Relaxed structures: Fm-3m KBr(100) on R-3m Ba2NF(10-14)

8 cells of KBr(100) on 5 of Ba2NF(10-14), with [011] along [3-2-1-1]; the film is strained by −3.2% and −3.9% in the plane and +0.5% along its normal. The learned potential PET-MAD placed the film on the substrate, for up to three pairs of terminations. DFT then relaxed up to 6 Å on each side of the interface, with the rest of the substrate held and the rest of the film rigid, and the same atoms of each slab alone.

The interface (80 Ba, 48 Br, 40 F, 48 K and 40 N atoms), relaxed in r2SCAN+rVV10:
256
Lattice="3.9768 8.0153 0 -15.9071 8.0153 0 0 0 53.76" pbc="T T F"
Ba 0.005 0.511 6.926
Ba -11.925 8.527 6.926
Ba -7.949 8.527 6.926
Ba -3.972 8.527 6.926
Ba 0.005 8.527 6.926
F -9.929 6.34 7.114
F -5.952 6.34 7.114
F -1.975 6.34 7.114
F 2.002 6.34 7.114
F -9.929 14.355 7.114
Ba -7.96 4.147 7.152
Ba -3.983 4.147 7.152
Ba -0.006 4.147 7.152
Ba -11.937 12.162 7.152
Ba -7.96 12.162 7.152
N -1.984 2.205 7.274
N -13.914 10.22 7.274
N -9.937 10.22 7.274
N -5.961 10.22 7.274
N -1.984 10.22 7.274
F 0.005 0.23 9.721
F -11.925 8.245 9.721
F -7.948 8.245 9.721
F -3.972 8.245 9.721
F 0.005 8.245 9.721
Ba -1.993 2.364 9.816
N -7.954 4.272 9.836
N -3.977 4.272 9.836
N 0 4.272 9.836
Ba -13.923 10.38 9.816
Ba -9.947 10.38 9.816
Ba -5.97 10.38 9.816
Ba -1.993 10.38 9.816
N -11.931 12.288 9.836
N -7.954 12.288 9.836
Ba -9.944 6.12 9.94
Ba -5.967 6.12 9.94
Ba -1.99 6.12 9.94
Ba 1.987 6.12 9.94
Ba -9.944 14.135 9.94
Ba -7.954 4.276 12.639
Ba -3.977 4.276 12.639
Ba 0 4.276 12.639
Ba -11.93 12.292 12.639
Ba -7.954 12.292 12.639
F -1.988 2.158 12.719
N -9.942 6.165 12.719
N -5.965 6.165 12.719
N -1.988 6.165 12.719
N 1.988 6.165 12.719
F -13.919 10.173 12.719
F -9.942 10.173 12.719
F -5.965 10.173 12.719
F -1.988 10.173 12.719
N -9.942 14.181 12.719
Ba 0 0.039 12.8
Ba -11.93 8.054 12.8
Ba -7.954 8.054 12.8
Ba -3.977 8.054 12.8
Ba 0 8.054 12.8
N 0 0.123 15.542
F -7.954 4.131 15.542
F -3.977 4.131 15.542
F 0 4.131 15.542
Ba -9.942 6.249 15.462
Ba -5.965 6.249 15.462
Ba -1.988 6.249 15.462
Ba 1.988 6.249 15.462
N -11.93 8.138 15.542
N -7.954 8.138 15.542
N -3.977 8.138 15.542
N 0 8.138 15.542
F -11.93 12.146 15.542
F -7.954 12.146 15.542
Ba -9.942 14.265 15.462
Ba -1.988 2.012 15.623
Ba -13.919 10.027 15.623
Ba -9.942 10.027 15.623
Ba -5.965 10.027 15.623
Ba -1.988 10.027 15.623
Ba 0 0.207 18.285
Ba -11.93 8.222 18.285
Ba -7.954 8.222 18.285
Ba -3.977 8.222 18.285
Ba 0 8.222 18.285
N -1.988 2.096 18.365
Ba -3.977 3.985 18.445
Ba 0 3.985 18.445
F -9.942 6.104 18.365
F -5.965 6.104 18.365
F -1.988 6.104 18.365
F 1.988 6.104 18.365
N -13.919 10.111 18.365
N -9.942 10.111 18.365
N -5.965 10.111 18.365
N -1.988 10.111 18.365
Ba -11.93 12 18.445
Ba -7.954 12 18.445
Ba -3.977 12 18.445
F -9.942 14.119 18.365
Ba -1.988 2.18 21.107
Ba -13.919 10.195 21.107
Ba -9.942 10.195 21.107
Ba -5.965 10.195 21.107
Ba -1.988 10.195 21.107
F 0 0.061 21.188
N -7.954 4.069 21.188
N -3.977 4.069 21.188
N 0 4.069 21.188
F -11.93 8.077 21.188
F -7.954 8.077 21.188
F -3.977 8.077 21.188
F 0 8.077 21.188
N -11.93 12.084 21.188
N -7.954 12.084 21.188
Ba -9.942 5.958 21.268
Ba -5.965 5.958 21.268
Ba -1.988 5.958 21.268
Ba 1.988 5.958 21.268
Ba -9.942 13.973 21.268
Ba -7.992 4.151 23.967
Ba -3.94 4.151 23.974
Ba -0.003 4.151 23.99
N -9.954 6.046 24.006
Ba -3.989 7.957 23.999
Ba 0.004 7.981 24.042
Ba -11.944 12.156 23.962
Ba -7.935 12.189 23.982
N -5.956 5.958 24.074
N -1.964 6.048 24.058
N 1.976 6.021 24.073
Ba -7.952 7.92 24.077
Ba -11.922 7.965 24.105
F -1.995 10.087 24.073
N -9.951 14.047 24.132
Ba -11.925 15.977 24.101
F -1.962 2.055 24.154
F -9.897 10.058 24.182
F -6.009 10.068 24.212
F -13.917 10.056 24.266
N -3.939 8.175 26.502
N -0.071 8.254 26.601
F -11.901 11.97 26.619
F 0.126 3.869 26.742
Ba -5.905 6.107 26.689
Ba 1.933 6.118 26.7
Ba -1.978 6.299 26.747
N -7.883 7.995 26.658
N 3.928 7.987 26.669
N -11.815 8.196 26.683
F -7.952 12.034 26.737
F -4.101 12.002 26.713
Ba -10.018 14.129 26.748
F -3.827 4.072 26.76
Ba -9.949 6.17 26.813
Ba -2.048 9.975 26.787
Ba -9.838 9.88 26.905
Ba -1.993 1.838 26.953
Ba -5.955 9.757 26.974
Ba -13.854 9.747 27.058
Br -6.083 3.974 29.96
K -7.172 7.114 30.06
K 2.94 7.111 30.077
Br -12.049 11.988 30.058
Br -0.101 5.955 30.204
K -11.064 8.912 30.245
K -1.058 8.903 30.199
Br -8.078 10.14 30.18
K -3.159 5.046 30.325
Br -2.115 2.075 30.372
Br -10.063 5.941 30.384
Br -4.15 8.045 30.435
Br -14.022 8.096 30.392
K -9.088 13.089 30.404
K 0.853 3.051 30.474
K -5.03 11.042 30.509
K -6.071 4.026 33.492
Br -7.085 7.016 33.493
Br 2.875 7.016 33.493
Br -1.119 9.038 33.533
K -12.048 12.034 33.508
K -2.107 1.995 33.628
Br -3.09 5.007 33.584
K -10.058 6.035 33.642
K -0.112 6.041 33.552
K -14.037 8.031 33.637
K -4.101 8.013 33.644
Br -11.049 9.036 33.552
K -8.064 10.018 33.555
Br -9.065 13.029 33.614
Br 0.876 3.029 33.654
Br -5.08 11.04 33.667
Br -2.103 2.015 36.878
K 0.879 3.017 36.878
Br -6.08 4.019 36.878
K -3.098 5.021 36.878
Br -10.057 6.023 36.878
Br -0.115 6.023 36.878
K -7.074 7.025 36.878
K 2.868 7.025 36.878
Br -14.034 8.027 36.878
Br -4.092 8.027 36.878
K -11.051 9.029 36.878
K -1.109 9.029 36.878
Br -8.069 10.03 36.878
K -5.086 11.032 36.878
Br -12.045 12.034 36.878
K -9.063 13.036 36.878
K -2.103 2.015 40.169
Br 0.879 3.017 40.169
K -6.08 4.019 40.169
Br -3.098 5.021 40.169
K -10.057 6.023 40.169
K -0.115 6.023 40.169
Br -7.074 7.025 40.169
Br 2.868 7.025 40.169
K -14.034 8.027 40.169
K -4.092 8.027 40.169
Br -11.051 9.029 40.169
Br -1.109 9.029 40.169
K -8.069 10.03 40.169
Br -5.086 11.032 40.169
K -12.045 12.034 40.169
Br -9.063 13.036 40.169
Br -2.097 2.023 43.454
K 0.887 3.023 43.463
Br -6.073 4.027 43.454
K -3.09 5.027 43.463
Br -10.05 6.03 43.454
Br -0.108 6.03 43.454
K -7.066 7.031 43.463
K 2.876 7.031 43.463
Br -14.027 8.034 43.454
Br -4.085 8.034 43.454
K -11.043 9.035 43.463
K -1.101 9.035 43.463
Br -8.062 10.038 43.454
K -5.078 11.039 43.463
Br -12.039 12.042 43.454
K -9.055 13.043 43.463
K -2.102 2.019 46.733
K -6.079 4.023 46.733
K -10.056 6.027 46.733
K -0.114 6.027 46.733
K -14.033 8.03 46.733
K -4.091 8.03 46.733
K -8.067 10.034 46.733
K -12.044 12.038 46.733
Br 0.88 3.023 46.76
Br -3.097 5.027 46.76
Br -7.074 7.031 46.76
Br 2.868 7.031 46.76
Br -11.05 9.035 46.76
Br -1.108 9.035 46.76
Br -5.085 11.039 46.76
Br -9.062 13.042 46.76

The strained slab of Fm-3m KBr(100) alone (48 Br and 48 K atoms), relaxed in r2SCAN+rVV10:
96
Lattice="3.9768 8.0153 0 -15.9071 8.0153 0 0 0 30.24" pbc="T T F"
Br -2.095 2.028 6.885
K 0.889 3.029 6.923
Br -6.066 4.03 6.893
K -3.083 5.031 6.927
Br -10.045 6.035 6.892
Br -0.102 6.036 6.9
K -7.062 7.035 6.918
K 2.879 7.036 6.926
Br -14.021 8.039 6.917
Br -4.082 8.039 6.885
K -11.038 9.041 6.918
K -1.099 9.036 6.908
Br -8.054 10.043 6.899
K -5.072 11.044 6.923
Br -12.034 12.047 6.874
K -9.05 13.045 6.928
K -2.092 2.014 10.187
Br 0.89 3.019 10.202
K -6.064 4.018 10.192
Br -3.084 5.024 10.203
K -10.046 6.028 10.189
K -0.099 6.027 10.195
Br -7.062 7.026 10.199
Br 2.878 7.023 10.203
K -14.027 8.029 10.211
K -4.083 8.031 10.182
Br -11.033 9.031 10.192
Br -1.099 9.031 10.197
K -8.054 10.036 10.194
Br -5.077 11.04 10.201
K -12.032 12.035 10.173
Br -9.054 13.04 10.208
Br -2.097 2.011 13.485
K 0.885 3.013 13.485
Br -6.074 4.015 13.485
K -3.091 5.017 13.485
Br -10.051 6.019 13.485
Br -0.109 6.019 13.485
K -7.068 7.021 13.485
K 2.874 7.021 13.485
Br -14.028 8.023 13.485
Br -4.086 8.023 13.485
K -11.045 9.025 13.485
K -1.103 9.025 13.485
Br -8.062 10.027 13.485
K -5.08 11.028 13.485
Br -12.039 12.03 13.485
K -9.057 13.032 13.485
K -2.097 2.011 16.775
Br 0.885 3.013 16.775
K -6.074 4.015 16.775
Br -3.091 5.017 16.775
K -10.051 6.019 16.775
K -0.109 6.019 16.775
Br -7.068 7.021 16.775
Br 2.874 7.021 16.775
K -14.028 8.023 16.775
K -4.086 8.023 16.775
Br -11.045 9.025 16.775
Br -1.103 9.025 16.775
K -8.062 10.027 16.775
Br -5.08 11.028 16.775
K -12.039 12.03 16.775
Br -9.057 13.032 16.775
Br -2.091 2.019 20.061
K 0.893 3.019 20.069
Br -6.067 4.022 20.061
K -3.084 5.023 20.069
Br -10.044 6.026 20.061
Br -0.102 6.026 20.061
K -7.06 7.027 20.069
K 2.882 7.027 20.069
Br -14.021 8.03 20.061
Br -4.079 8.03 20.061
K -11.037 9.031 20.069
K -1.095 9.031 20.069
Br -8.056 10.034 20.061
K -5.072 11.035 20.069
Br -12.032 12.038 20.061
K -9.049 13.039 20.069
K -2.096 2.015 23.34
K -6.073 4.019 23.34
K -10.05 6.023 23.34
K -0.108 6.023 23.34
K -14.027 8.027 23.34
K -4.085 8.027 23.34
K -8.061 10.03 23.34
K -12.038 12.034 23.34
Br 0.886 3.019 23.366
Br -3.091 5.023 23.366
Br -7.067 7.027 23.366
Br 2.874 7.027 23.366
Br -11.044 9.031 23.366
Br -1.102 9.031 23.366
Br -5.079 11.035 23.366
Br -9.056 13.038 23.366
